Relaxed surfaces of NiCu3 (Cmmm)

Miller indices refer to the conventional cell with roughly a = 2.6 Å, b = 4.1 Å, c = 8.2 Å. A slab's termination, or an adsorbate's site, needn't be the most stable one. Unless it was free, the lattice is the bulk crystal's, which may come from another functional.

A (001) slab with H2O added as an adsorbate (42 Cu, 2 H, 14 Ni and 1 O atoms), relaxed in r2SCAN with the first 28 atoms held:
59
Lattice="-4.4371 4.459 0 -6.3299 -2.2295 0 0 0 28.488" pbc="T T F"
Cu -7.327 0 5.843
Cu -4.885 0 5.843
Cu -2.442 0 5.843
Cu 0 0 5.843
Cu -8.325 2.229 5.843
Cu -5.882 2.229 5.843
Cu -3.44 2.229 5.843
Cu -5.607 -1.115 7.903
Cu -3.165 -1.115 7.903
Cu -9.047 1.115 7.903
Cu -6.605 1.115 7.903
Cu -4.162 1.115 7.903
Cu -1.72 1.115 7.903
Cu -5.16 3.344 7.903
Ni -7.327 0 9.927
Ni -4.885 0 9.927
Ni -2.442 0 9.927
Ni 0 0 9.927
Ni -8.325 2.229 9.927
Ni -5.882 2.229 9.927
Ni -3.44 2.229 9.927
Cu -5.607 -1.115 11.954
Cu -3.165 -1.115 11.954
Cu -9.047 1.115 11.954
Cu -6.605 1.115 11.954
Cu -4.162 1.115 11.954
Cu -1.72 1.115 11.954
Cu -5.16 3.344 11.954
Cu -6.926 -0.259 14.026
Cu -4.483 -0.259 14.022
Cu -2.039 -0.259 14.024
Cu -10.367 1.969 14.025
Cu -7.922 1.971 14.019
Cu -5.48 1.97 14.025
Cu -3.037 1.969 14.022
Cu -5.602 -1.113 16.093
Cu -9.043 1.116 16.082
Cu -6.599 1.116 16.099
Cu -4.154 1.11 16.094
Cu -1.705 1.116 16.101
Cu -7.603 3.343 16.086
Cu -5.159 3.33 16.1
Ni -6.877 -0.26 18.136
Ni -4.455 -0.277 18.119
Ni -2.014 -0.285 18.091
Ni -5.454 1.929 18.142
Ni -10.341 1.957 18.094
Ni -7.895 1.954 18.1
Ni -3.008 1.959 18.094
Cu -0.876 0.546 20.085
Cu -8.201 0.559 20.088
Cu -3.291 0.585 20.073
Cu -9.199 2.773 20.078
Cu -6.762 2.812 20.089
Cu -4.298 2.809 20.097
Cu -5.745 0.569 20.205
O -5.702 0.412 22.456
H -6.158 -0.434 22.568
H -4.769 0.21 22.608

A (001) slab with NH3 added as an adsorbate (42 Cu, 3 H, 1 N and 14 Ni atoms), relaxed in r2SCAN with the first 28 atoms held:
60
Lattice="-4.4371 4.459 0 -6.3299 -2.2295 0 0 0 28.488" pbc="T T F"
Cu -7.327 0 5.843
Cu -4.885 0 5.843
Cu -2.442 0 5.843
Cu 0 0 5.843
Cu -8.325 2.229 5.843
Cu -5.882 2.229 5.843
Cu -3.44 2.229 5.843
Cu -5.607 -1.115 7.903
Cu -3.165 -1.115 7.903
Cu -9.047 1.115 7.903
Cu -6.605 1.115 7.903
Cu -4.162 1.115 7.903
Cu -1.72 1.115 7.903
Cu -5.16 3.344 7.903
Ni -7.327 0 9.927
Ni -4.885 0 9.927
Ni -2.442 0 9.927
Ni 0 0 9.927
Ni -8.325 2.229 9.927
Ni -5.882 2.229 9.927
Ni -3.44 2.229 9.927
Cu -5.607 -1.115 11.954
Cu -3.165 -1.115 11.954
Cu -9.047 1.115 11.954
Cu -6.605 1.115 11.954
Cu -4.162 1.115 11.954
Cu -1.72 1.115 11.954
Cu -5.16 3.344 11.954
Cu -6.92 -0.265 14.024
Cu -4.478 -0.262 14.031
Cu -2.034 -0.263 14.021
Cu -10.358 1.966 14.028
Cu -7.916 1.965 14.018
Cu -5.473 1.969 14.025
Cu -3.034 1.964 14.024
Cu -5.616 -1.11 16.103
Cu -3.174 -1.115 16.086
Cu -9.049 1.123 16.087
Cu -6.609 1.115 16.082
Cu -4.179 1.119 16.104
Cu -1.731 1.121 16.089
Cu -5.165 3.364 16.098
Ni -5.315 0.238 18.148
Ni -7.748 0.278 18.091
Ni -2.863 0.272 18.086
Ni -0.396 0.298 18.147
Ni -8.748 2.504 18.124
Ni -6.3 2.493 18.078
Ni -3.863 2.513 18.09
Cu -3.17 -1.07 20.076
Cu -9.081 1.104 20.082
Cu -1.761 1.126 20.078
Cu -6.649 1.159 20.074
Cu -4.178 1.154 20.091
Cu -5.2 3.337 20.089
Cu -5.628 -1.096 20.26
N -5.62 -1.1 22.346
H -4.858 -1.673 22.691
H -6.495 -1.474 22.699
H -5.503 -0.155 22.696

A (001) slab with NH3 added as an adsorbate (42 Cu, 3 H, 1 N and 14 Ni atoms), relaxed in r2SCAN with the first 28 atoms held:
60
Lattice="-4.4371 4.459 0 -6.3299 -2.2295 0 0 0 28.488" pbc="T T F"
Cu -5.607 -1.115 5.842
Cu -3.165 -1.115 5.842
Cu -9.047 1.115 5.842
Cu -6.605 1.115 5.842
Cu -4.162 1.115 5.842
Cu -1.72 1.115 5.842
Cu -5.16 3.344 5.842
Ni -7.327 0 7.847
Ni -4.885 0 7.847
Ni -2.442 0 7.847
Ni 0 0 7.847
Ni -8.325 2.229 7.847
Ni -5.882 2.229 7.847
Ni -3.44 2.229 7.847
Cu -5.607 -1.115 9.874
Cu -3.165 -1.115 9.874
Cu -9.047 1.115 9.874
Cu -6.605 1.115 9.874
Cu -4.162 1.115 9.874
Cu -1.72 1.115 9.874
Cu -5.16 3.344 9.874
Cu -7.327 0 11.954
Cu -4.885 0 11.954
Cu -2.442 0 11.954
Cu 0 0 11.954
Cu -8.325 2.229 11.954
Cu -5.882 2.229 11.954
Cu -3.44 2.229 11.954
Cu -5.996 -0.865 14.026
Cu -3.553 -0.868 14.024
Cu -9.433 1.366 14.027
Cu -6.987 1.367 14.028
Cu -4.548 1.36 14.032
Cu -2.108 1.366 14.019
Cu -5.546 3.592 14.026
Ni -7.3 -0.025 16.034
Ni -4.857 -0.04 16.044
Ni -2.411 -0.018 16.027
Ni -10.732 2.206 16.04
Ni -8.29 2.2 16.039
Ni -5.836 2.214 16.046
Ni -3.402 2.215 16.038
Cu -6.136 0.806 18.023
Cu -3.701 0.814 18.025
Cu -1.253 0.808 18.031
Cu -7.131 3.044 18.025
Cu -5.142 -1.448 18.083
Cu -8.579 0.811 18.067
Cu -4.666 3.056 18.084
Cu -6.442 -0.559 20.056
Cu -3.975 -0.563 20.075
Cu -4.993 1.622 20.075
Cu -2.546 1.617 20.06
Cu -7.403 1.672 20.059
Cu -5.994 3.865 20.064
Cu -9.862 1.645 20.243
N -9.867 1.651 22.354
H -5.295 -1.864 22.701
H -9.117 1.065 22.706
H -4.42 3.525 22.704

A (001) slab (42 Cu and 14 Ni atoms), relaxed in r2SCAN with the first 28 atoms held:
56
Lattice="-4.4371 4.459 0 -6.3299 -2.2295 0 0 0 28.488" pbc="T T F"
Cu -5.607 -1.115 5.842
Cu -3.165 -1.115 5.842
Cu -9.047 1.115 5.842
Cu -6.605 1.115 5.842
Cu -4.162 1.115 5.842
Cu -1.72 1.115 5.842
Cu -5.16 3.344 5.842
Ni -7.327 0 7.847
Ni -4.885 0 7.847
Ni -2.442 0 7.847
Ni 0 0 7.847
Ni -8.325 2.229 7.847
Ni -5.882 2.229 7.847
Ni -3.44 2.229 7.847
Cu -5.607 -1.115 9.874
Cu -3.165 -1.115 9.874
Cu -9.047 1.115 9.874
Cu -6.605 1.115 9.874
Cu -4.162 1.115 9.874
Cu -1.72 1.115 9.874
Cu -5.16 3.344 9.874
Cu -7.327 0 11.954
Cu -4.885 0 11.954
Cu -2.442 0 11.954
Cu 0 0 11.954
Cu -8.325 2.229 11.954
Cu -5.882 2.229 11.954
Cu -3.44 2.229 11.954
Cu -5.995 -0.865 14.024
Cu -3.552 -0.866 14.024
Cu -9.434 1.364 14.023
Cu -6.991 1.364 14.025
Cu -4.549 1.363 14.025
Cu -2.107 1.364 14.024
Cu -5.547 3.593 14.024
Ni -7.294 -0.024 16.036
Ni -4.852 -0.025 16.035
Ni -2.409 -0.023 16.035
Ni -10.734 2.205 16.035
Ni -8.292 2.205 16.035
Ni -5.848 2.206 16.035
Ni -3.406 2.207 16.034
Cu -5.134 -1.424 18.044
Cu -8.574 0.806 18.043
Cu -6.131 0.806 18.043
Cu -3.69 0.807 18.042
Cu -1.246 0.806 18.043
Cu -7.13 3.035 18.041
Cu -4.687 3.036 18.043
Cu -6.421 -0.591 20.081
Cu -3.979 -0.591 20.082
Cu -9.862 1.64 20.078
Cu -7.42 1.638 20.08
Cu -4.974 1.641 20.081
Cu -2.532 1.642 20.081
Cu -5.973 3.87 20.081

A (001) slab with NH3 added as an adsorbate (42 Cu, 3 H, 1 N and 14 Ni atoms), relaxed in r2SCAN with the first 28 atoms held:
60
Lattice="-4.4371 4.459 0 -6.3299 -2.2295 0 0 0 28.488" pbc="T T F"
Cu -7.327 0 5.843
Cu -4.885 0 5.843
Cu -2.442 0 5.843
Cu 0 0 5.843
Cu -8.325 2.229 5.843
Cu -5.882 2.229 5.843
Cu -3.44 2.229 5.843
Cu -5.607 -1.115 7.903
Cu -3.165 -1.115 7.903
Cu -9.047 1.115 7.903
Cu -6.605 1.115 7.903
Cu -4.162 1.115 7.903
Cu -1.72 1.115 7.903
Cu -5.16 3.344 7.903
Ni -7.327 0 9.927
Ni -4.885 0 9.927
Ni -2.442 0 9.927
Ni 0 0 9.927
Ni -8.325 2.229 9.927
Ni -5.882 2.229 9.927
Ni -3.44 2.229 9.927
Cu -5.607 -1.115 11.954
Cu -3.165 -1.115 11.954
Cu -9.047 1.115 11.954
Cu -6.605 1.115 11.954
Cu -4.162 1.115 11.954
Cu -1.72 1.115 11.954
Cu -5.16 3.344 11.954
Cu -6.917 -0.261 14.024
Cu -4.479 -0.263 14.025
Cu -2.033 -0.261 14.018
Cu -10.358 1.967 14.027
Cu -7.916 1.965 14.022
Cu -5.474 1.969 14.028
Cu -3.031 1.968 14.023
Cu -5.594 -1.137 16.103
Cu -9.025 1.103 16.096
Cu -6.574 1.113 16.103
Cu -4.142 1.114 16.095
Cu -1.707 1.109 16.085
Cu -7.587 3.34 16.079
Cu -5.142 3.34 16.1
Ni -6.883 -0.289 18.088
Ni -4.446 -0.272 18.09
Ni -2 -0.282 18.094
Ni -10.328 1.914 18.147
Ni -2.995 1.947 18.13
Ni -7.879 1.954 18.09
Ni -5.41 1.969 18.148
Cu -4.727 -1.649 20.087
Cu -5.746 0.534 20.088
Cu -3.302 0.528 20.079
Cu -8.153 0.587 20.074
Cu -0.87 0.583 20.073
Cu -6.744 2.782 20.08
Cu -4.28 2.791 20.252
N -4.264 2.8 22.341
H -3.519 2.206 22.688
H -5.149 2.454 22.698
H -4.117 3.743 22.685

A (001) slab (42 Cu and 14 Ni atoms), relaxed in r2SCAN with the first 28 atoms held:
56
Lattice="-4.4371 4.459 0 -6.3299 -2.2295 0 0 0 28.488" pbc="T T F"
Cu -7.327 0 5.843
Cu -4.885 0 5.843
Cu -2.442 0 5.843
Cu 0 0 5.843
Cu -8.325 2.229 5.843
Cu -5.882 2.229 5.843
Cu -3.44 2.229 5.843
Cu -5.607 -1.115 7.903
Cu -3.165 -1.115 7.903
Cu -9.047 1.115 7.903
Cu -6.605 1.115 7.903
Cu -4.162 1.115 7.903
Cu -1.72 1.115 7.903
Cu -5.16 3.344 7.903
Ni -7.327 0 9.927
Ni -4.885 0 9.927
Ni -2.442 0 9.927
Ni 0 0 9.927
Ni -8.325 2.229 9.927
Ni -5.882 2.229 9.927
Ni -3.44 2.229 9.927
Cu -5.607 -1.115 11.954
Cu -3.165 -1.115 11.954
Cu -9.047 1.115 11.954
Cu -6.605 1.115 11.954
Cu -4.162 1.115 11.954
Cu -1.72 1.115 11.954
Cu -5.16 3.344 11.954
Cu -6.922 -0.261 14.024
Cu -4.48 -0.261 14.023
Cu -2.037 -0.261 14.023
Cu -10.362 1.968 14.023
Cu -7.919 1.969 14.024
Cu -5.477 1.969 14.024
Cu -3.035 1.969 14.024
Cu -5.596 -1.119 16.094
Cu -9.036 1.11 16.094
Cu -6.594 1.11 16.094
Cu -4.151 1.11 16.094
Cu -1.709 1.11 16.094
Cu -7.591 3.34 16.094
Cu -5.148 3.34 16.094
Ni -6.888 -0.281 18.111
Ni -4.446 -0.281 18.111
Ni -2.004 -0.281 18.111
Ni -10.328 1.949 18.11
Ni -7.885 1.949 18.111
Ni -5.444 1.948 18.11
Ni -3.001 1.949 18.11
Cu -4.746 -1.67 20.101
Cu -8.186 0.56 20.101
Cu -5.743 0.56 20.101
Cu -3.3 0.561 20.101
Cu -0.858 0.56 20.101
Cu -6.74 2.79 20.101
Cu -4.298 2.79 20.099

A (001) slab with Cl added as an adsorbate (1 Cl, 42 Cu and 14 Ni atoms), relaxed in r2SCAN with the first 28 atoms held:
57
Lattice="-4.4371 4.459 0 -6.3299 -2.2295 0 0 0 28.488" pbc="T T F"
Cu -7.327 0 5.843
Cu -4.885 0 5.843
Cu -2.442 0 5.843
Cu 0 0 5.843
Cu -8.325 2.229 5.843
Cu -5.882 2.229 5.843
Cu -3.44 2.229 5.843
Cu -5.607 -1.115 7.903
Cu -3.165 -1.115 7.903
Cu -9.047 1.115 7.903
Cu -6.605 1.115 7.903
Cu -4.162 1.115 7.903
Cu -1.72 1.115 7.903
Cu -5.16 3.344 7.903
Ni -7.327 0 9.927
Ni -4.885 0 9.927
Ni -2.442 0 9.927
Ni 0 0 9.927
Ni -8.325 2.229 9.927
Ni -5.882 2.229 9.927
Ni -3.44 2.229 9.927
Cu -5.607 -1.115 11.954
Cu -3.165 -1.115 11.954
Cu -9.047 1.115 11.954
Cu -6.605 1.115 11.954
Cu -4.162 1.115 11.954
Cu -1.72 1.115 11.954
Cu -5.16 3.344 11.954
Cu -6.913 -0.267 14.026
Cu -4.472 -0.267 14.021
Cu -2.029 -0.268 14.028
Cu -10.355 1.96 14.023
Cu -7.911 1.964 14.026
Cu -5.469 1.961 14.023
Cu -3.024 1.961 14.021
Cu -5.597 -1.122 16.083
Cu -9.037 1.113 16.085
Cu -6.596 1.111 16.092
Cu -4.153 1.109 16.086
Cu -1.712 1.113 16.095
Cu -7.596 3.342 16.105
Cu -5.159 3.338 16.097
Ni -5.29 0.239 18.099
Ni -7.717 0.257 18.111
Ni -2.812 0.279 18.12
Ni -0.388 0.283 18.104
Ni -8.742 2.489 18.118
Ni -6.295 2.453 18.118
Ni -3.838 2.499 18.082
Cu -5.578 -1.129 20.148
Cu -3.16 -1.099 20.079
Cu -9.06 1.102 20.066
Cu -4.15 1.129 20.055
Cu -5.16 3.321 20.063
Cu -1.744 1.073 20.16
Cu -6.59 1.163 20.157
Cl -6.83 -0.314 21.978

A (001) slab with Cl added as an adsorbate (1 Cl, 42 Cu and 14 Ni atoms), relaxed in r2SCAN with the first 28 atoms held:
57
Lattice="-4.4371 4.459 0 -6.3299 -2.2295 0 0 0 28.488" pbc="T T F"
Cu -5.607 -1.115 5.842
Cu -3.165 -1.115 5.842
Cu -9.047 1.115 5.842
Cu -6.605 1.115 5.842
Cu -4.162 1.115 5.842
Cu -1.72 1.115 5.842
Cu -5.16 3.344 5.842
Ni -7.327 0 7.847
Ni -4.885 0 7.847
Ni -2.442 0 7.847
Ni 0 0 7.847
Ni -8.325 2.229 7.847
Ni -5.882 2.229 7.847
Ni -3.44 2.229 7.847
Cu -5.607 -1.115 9.874
Cu -3.165 -1.115 9.874
Cu -9.047 1.115 9.874
Cu -6.605 1.115 9.874
Cu -4.162 1.115 9.874
Cu -1.72 1.115 9.874
Cu -5.16 3.344 9.874
Cu -7.327 0 11.954
Cu -4.885 0 11.954
Cu -2.442 0 11.954
Cu 0 0 11.954
Cu -8.325 2.229 11.954
Cu -5.882 2.229 11.954
Cu -3.44 2.229 11.954
Cu -5.983 -0.873 14.023
Cu -3.544 -0.871 14.024
Cu -9.422 1.353 14.03
Cu -6.975 1.361 14.027
Cu -4.534 1.358 14.03
Cu -2.095 1.356 14.024
Cu -5.536 3.584 14.025
Ni -7.301 -0.015 16.03
Ni -4.865 -0.02 16.04
Ni -2.416 -0.026 16.034
Ni -10.735 2.212 16.034
Ni -8.293 2.213 16.033
Ni -5.846 2.216 16.052
Ni -3.409 2.201 16.053
Cu -1.269 0.825 18.019
Cu -7.149 3.036 18.048
Cu -5.145 -1.414 18.056
Cu -8.583 0.835 18.05
Cu -6.159 0.821 18.058
Cu -3.719 0.789 18.057
Cu -4.678 3.067 18.061
Cu -6.468 -0.574 20.038
Cu -2.569 1.635 20.046
Cu -5.99 3.906 20.039
Cu -3.998 -0.519 20.141
Cu -9.918 1.623 20.148
Cu -7.428 1.653 20.128
Cu -5.005 1.678 20.059
Cl -8.689 2.473 21.981

A (001) slab with Cl added as an adsorbate (1 Cl, 42 Cu and 14 Ni atoms), relaxed in r2SCAN with the first 28 atoms held:
57
Lattice="-4.4371 4.459 0 -6.3299 -2.2295 0 0 0 28.488" pbc="T T F"
Cu -7.327 0 5.843
Cu -4.885 0 5.843
Cu -2.442 0 5.843
Cu 0 0 5.843
Cu -8.325 2.229 5.843
Cu -5.882 2.229 5.843
Cu -3.44 2.229 5.843
Cu -5.607 -1.115 7.903
Cu -3.165 -1.115 7.903
Cu -9.047 1.115 7.903
Cu -6.605 1.115 7.903
Cu -4.162 1.115 7.903
Cu -1.72 1.115 7.903
Cu -5.16 3.344 7.903
Ni -7.327 0 9.927
Ni -4.885 0 9.927
Ni -2.442 0 9.927
Ni 0 0 9.927
Ni -8.325 2.229 9.927
Ni -5.882 2.229 9.927
Ni -3.44 2.229 9.927
Cu -5.607 -1.115 11.954
Cu -3.165 -1.115 11.954
Cu -9.047 1.115 11.954
Cu -6.605 1.115 11.954
Cu -4.162 1.115 11.954
Cu -1.72 1.115 11.954
Cu -5.16 3.344 11.954
Cu -6.328 -2.227 14.045
Cu -7.325 0 14.02
Cu -4.885 0 14.048
Cu -2.444 0 14.02
Cu -8.327 2.224 14.033
Cu -5.88 2.235 14.033
Cu -3.441 2.227 14.045
Cu -5.604 -1.113 16.137
Cu -9.052 1.107 16.128
Cu -6.607 1.116 16.087
Cu -4.165 1.113 16.137
Cu -1.72 1.115 16.087
Cu -7.599 3.343 16.087
Cu -5.155 3.352 16.128
Ni -7.329 0.02 18.105
Ni -2.44 -0.02 18.105
Ni -8.31 2.246 18.126
Ni -5.897 2.213 18.126
Ni -6.309 -2.201 18.17
Ni -4.885 0 18.174
Ni -3.461 2.201 18.17
Cu -3.162 -1.111 20.133
Cu -9.035 1.105 20.112
Cu -6.607 1.111 20.133
Cu -1.72 1.115 20.074
Cu -5.172 3.354 20.112
Cu -5.636 -1.17 20.222
Cu -4.134 1.17 20.222
Cl -4.885 0 22.054

A (001) slab with Cl added as an adsorbate (1 Cl, 42 Cu and 14 Ni atoms), relaxed in r2SCAN with the first 28 atoms held:
57
Lattice="-4.4371 4.459 0 -6.3299 -2.2295 0 0 0 28.488" pbc="T T F"
Cu -7.327 0 5.843
Cu -4.885 0 5.843
Cu -2.442 0 5.843
Cu 0 0 5.843
Cu -8.325 2.229 5.843
Cu -5.882 2.229 5.843
Cu -3.44 2.229 5.843
Cu -5.607 -1.115 7.903
Cu -3.165 -1.115 7.903
Cu -9.047 1.115 7.903
Cu -6.605 1.115 7.903
Cu -4.162 1.115 7.903
Cu -1.72 1.115 7.903
Cu -5.16 3.344 7.903
Ni -7.327 0 9.927
Ni -4.885 0 9.927
Ni -2.442 0 9.927
Ni 0 0 9.927
Ni -8.325 2.229 9.927
Ni -5.882 2.229 9.927
Ni -3.44 2.229 9.927
Cu -5.607 -1.115 11.954
Cu -3.165 -1.115 11.954
Cu -9.047 1.115 11.954
Cu -6.605 1.115 11.954
Cu -4.162 1.115 11.954
Cu -1.72 1.115 11.954
Cu -5.16 3.344 11.954
Cu -7.327 0 14.036
Cu -4.883 0.002 14.035
Cu -2.442 0 14.035
Cu -8.325 2.23 14.036
Cu -5.881 2.23 14.035
Cu -3.441 2.229 14.035
Cu -4.438 4.457 14.035
Cu -5.607 -1.115 16.105
Cu -3.162 -1.112 16.116
Cu -9.046 1.115 16.109
Cu -6.606 1.114 16.109
Cu -4.164 1.114 16.118
Cu -1.723 1.112 16.116
Cu -5.158 3.345 16.118
Ni -6.319 -2.204 18.14
Ni -7.331 0.005 18.144
Ni -4.896 -0.025 18.14
Ni -2.442 0 18.148
Ni -8.32 2.224 18.144
Ni -5.883 2.218 18.13
Ni -3.438 2.241 18.13
Cu -9.052 1.096 20.138
Cu -6.6 1.134 20.138
Cu -4.147 1.132 20.121
Cu -5.175 3.327 20.121
Cu -5.607 -1.115 20.179
Cu -3.161 -1.104 20.151
Cu -1.723 1.104 20.151
Cl -5.607 -1.115 22.332

A (001) slab with CO2H added as an adsorbate (1 C, 42 Cu, 1 H, 14 Ni and 2 O atoms), relaxed in r2SCAN with the first 28 atoms held:
60
Lattice="-4.4371 4.459 0 -6.3299 -2.2295 0 0 0 28.488" pbc="T T F"
Cu -7.327 0 5.843
Cu -4.885 0 5.843
Cu -2.442 0 5.843
Cu 0 0 5.843
Cu -8.325 2.229 5.843
Cu -5.882 2.229 5.843
Cu -3.44 2.229 5.843
Cu -5.607 -1.115 7.903
Cu -3.165 -1.115 7.903
Cu -9.047 1.115 7.903
Cu -6.605 1.115 7.903
Cu -4.162 1.115 7.903
Cu -1.72 1.115 7.903
Cu -5.16 3.344 7.903
Ni -7.327 0 9.927
Ni -4.885 0 9.927
Ni -2.442 0 9.927
Ni 0 0 9.927
Ni -8.325 2.229 9.927
Ni -5.882 2.229 9.927
Ni -3.44 2.229 9.927
Cu -5.607 -1.115 11.954
Cu -3.165 -1.115 11.954
Cu -9.047 1.115 11.954
Cu -6.605 1.115 11.954
Cu -4.162 1.115 11.954
Cu -1.72 1.115 11.954
Cu -5.16 3.344 11.954
Cu -7.734 0.261 14.025
Cu -5.291 0.261 14.018
Cu -2.849 0.263 14.027
Cu -0.407 0.261 14.02
Cu -8.729 2.493 14.023
Cu -6.29 2.492 14.02
Cu -3.844 2.494 14.022
Cu -6.419 -0.588 16.083
Cu -3.975 -0.593 16.098
Cu -9.847 1.646 16.093
Cu -7.415 1.637 16.098
Cu -4.976 1.64 16.076
Cu -2.535 1.635 16.1
Cu -5.967 3.866 16.087
Ni -7.731 0.225 18.122
Ni -2.824 0.242 18.13
Ni -5.275 0.26 18.091
Ni -0.397 0.254 18.09
Ni -8.69 2.496 18.137
Ni -6.275 2.494 18.108
Ni -3.839 2.482 18.09
Cu -5.59 -1.127 20.062
Cu -9.032 1.096 20.084
Cu -6.57 1.089 20.063
Cu -4.147 1.112 20.063
Cu -5.119 3.341 20.071
Cu -1.673 1.134 20.183
Cu -7.614 3.269 20.198
C -2.04 0.449 21.952
O -2.723 -0.582 22.1
H -7.436 -0.422 22.846
O -1.621 1.024 23.08

A (001) slab with CO2H added as an adsorbate (1 C, 42 Cu, 1 H, 14 Ni and 2 O atoms), relaxed in r2SCAN with the first 28 atoms held:
60
Lattice="-4.4371 4.459 0 -6.3299 -2.2295 0 0 0 28.488" pbc="T T F"
Cu -5.607 -1.115 5.842
Cu -3.165 -1.115 5.842
Cu -9.047 1.115 5.842
Cu -6.605 1.115 5.842
Cu -4.162 1.115 5.842
Cu -1.72 1.115 5.842
Cu -5.16 3.344 5.842
Ni -7.327 0 7.847
Ni -4.885 0 7.847
Ni -2.442 0 7.847
Ni 0 0 7.847
Ni -8.325 2.229 7.847
Ni -5.882 2.229 7.847
Ni -3.44 2.229 7.847
Cu -5.607 -1.115 9.874
Cu -3.165 -1.115 9.874
Cu -9.047 1.115 9.874
Cu -6.605 1.115 9.874
Cu -4.162 1.115 9.874
Cu -1.72 1.115 9.874
Cu -5.16 3.344 9.874
Cu -7.327 0 11.954
Cu -4.885 0 11.954
Cu -2.442 0 11.954
Cu 0 0 11.954
Cu -8.325 2.229 11.954
Cu -5.882 2.229 11.954
Cu -3.44 2.229 11.954
Cu -6.02 -0.851 14.027
Cu -3.577 -0.849 14.023
Cu -9.457 1.379 14.025
Cu -7.011 1.381 14.027
Cu -4.574 1.382 14.03
Cu -2.134 1.381 14.022
Cu -5.569 3.614 14.025
Ni -7.379 0.022 16.04
Ni -4.938 0.026 16.044
Ni -2.487 0.033 16.041
Ni -0.041 0.03 16.05
Ni -8.363 2.256 16.036
Ni -5.921 2.274 16.05
Ni -3.485 2.256 16.056
Cu -3.632 -0.819 18.036
Cu -7.057 1.408 18.044
Cu -6.087 -0.81 18.092
Cu -9.5 1.427 18.051
Cu -4.65 1.398 18.063
Cu -2.183 1.415 18.071
Cu -5.612 3.669 18.08
Cu -4.767 -1.641 20.071
Cu -8.218 0.597 20.067
Cu -3.351 0.565 20.062
Cu -6.778 2.812 20.069
Cu -4.31 2.799 20.056
Cu -0.933 0.517 20.198
Cu -5.76 0.625 20.206
C -6.203 -0.036 21.978
O -6.859 -1.085 22.118
H -5.337 1.358 22.887
O -5.836 0.562 23.114

A (001) slab (42 Cu and 14 Ni atoms), relaxed in r2SCAN with the first 28 atoms held:
56
Lattice="-4.4371 4.459 0 -6.3299 -2.2295 0 0 0 28.488" pbc="T T F"
Cu -7.327 0 5.843
Cu -4.885 0 5.843
Cu -2.442 0 5.843
Cu 0 0 5.843
Cu -8.325 2.229 5.843
Cu -5.882 2.229 5.843
Cu -3.44 2.229 5.843
Cu -5.607 -1.115 7.903
Cu -3.165 -1.115 7.903
Cu -9.047 1.115 7.903
Cu -6.605 1.115 7.903
Cu -4.162 1.115 7.903
Cu -1.72 1.115 7.903
Cu -5.16 3.344 7.903
Ni -7.327 0 9.927
Ni -4.885 0 9.927
Ni -2.442 0 9.927
Ni 0 0 9.927
Ni -8.325 2.229 9.927
Ni -5.882 2.229 9.927
Ni -3.44 2.229 9.927
Cu -5.607 -1.115 11.954
Cu -3.165 -1.115 11.954
Cu -9.047 1.115 11.954
Cu -6.605 1.115 11.954
Cu -4.162 1.115 11.954
Cu -1.72 1.115 11.954
Cu -5.16 3.344 11.954
Cu -7.737 0.265 14.022
Cu -5.294 0.265 14.022
Cu -2.852 0.265 14.021
Cu -0.409 0.265 14.022
Cu -8.734 2.494 14.022
Cu -6.292 2.494 14.021
Cu -3.849 2.495 14.022
Cu -6.43 -0.581 16.089
Cu -3.987 -0.582 16.089
Cu -9.869 1.648 16.09
Cu -7.427 1.647 16.09
Cu -4.984 1.648 16.088
Cu -2.542 1.648 16.089
Cu -5.983 3.877 16.087
Ni -7.724 0.258 18.108
Ni -5.281 0.259 18.108
Ni -2.841 0.259 18.104
Ni -0.4 0.257 18.106
Ni -8.722 2.488 18.107
Ni -6.279 2.49 18.107
Ni -3.836 2.487 18.108
Cu -5.589 -1.127 20.098
Cu -9.026 1.102 20.099
Cu -6.583 1.106 20.1
Cu -4.142 1.101 20.1
Cu -1.703 1.098 20.092
Cu -7.58 3.337 20.092
Cu -5.139 3.331 20.1

A (001) slab with CO2H added as an adsorbate (1 C, 42 Cu, 1 H, 14 Ni and 2 O atoms), relaxed in r2SCAN with the first 28 atoms held:
60
Lattice="-4.4371 4.459 0 -6.3299 -2.2295 0 0 0 28.488" pbc="T T F"
Cu -7.327 0 5.843
Cu -4.885 0 5.843
Cu -2.442 0 5.843
Cu 0 0 5.843
Cu -8.325 2.229 5.843
Cu -5.882 2.229 5.843
Cu -3.44 2.229 5.843
Cu -5.607 -1.115 7.903
Cu -3.165 -1.115 7.903
Cu -9.047 1.115 7.903
Cu -6.605 1.115 7.903
Cu -4.162 1.115 7.903
Cu -1.72 1.115 7.903
Cu -5.16 3.344 7.903
Ni -7.327 0 9.927
Ni -4.885 0 9.927
Ni -2.442 0 9.927
Ni 0 0 9.927
Ni -8.325 2.229 9.927
Ni -5.882 2.229 9.927
Ni -3.44 2.229 9.927
Cu -5.607 -1.115 11.954
Cu -3.165 -1.115 11.954
Cu -9.047 1.115 11.954
Cu -6.605 1.115 11.954
Cu -4.162 1.115 11.954
Cu -1.72 1.115 11.954
Cu -5.16 3.344 11.954
Cu -6.907 -0.275 14.028
Cu -4.46 -0.274 14.02
Cu -2.02 -0.272 14.031
Cu -10.343 1.956 14.017
Cu -7.901 1.958 14.031
Cu -5.461 1.954 14.02
Cu -3.016 1.958 14.028
Cu -5.588 -1.129 16.081
Cu -9.025 1.114 16.102
Cu -6.597 1.1 16.097
Cu -4.146 1.101 16.08
Cu -1.71 1.104 16.11
Cu -7.583 3.342 16.107
Cu -5.14 3.332 16.077
Ni -7.743 0.215 18.143
Ni -5.286 0.265 18.074
Ni -0.395 0.258 18.09
Ni -8.684 2.512 18.134
Ni -6.284 2.497 18.095
Ni -3.846 2.483 18.071
Ni -2.825 0.249 18.163
Cu -5.638 -1.082 20.048
Cu -4.211 1.147 20.045
Cu -5.183 3.363 20.047
Cu -9.101 1.134 20.059
Cu -6.632 1.137 20.06
Cu -3.206 -1.114 20.242
Cu -1.739 1.155 20.246
O -3.089 -0.929 22.2
O -1.861 0.965 22.203
C -2.478 0.02 22.755
H -2.483 0.021 23.855
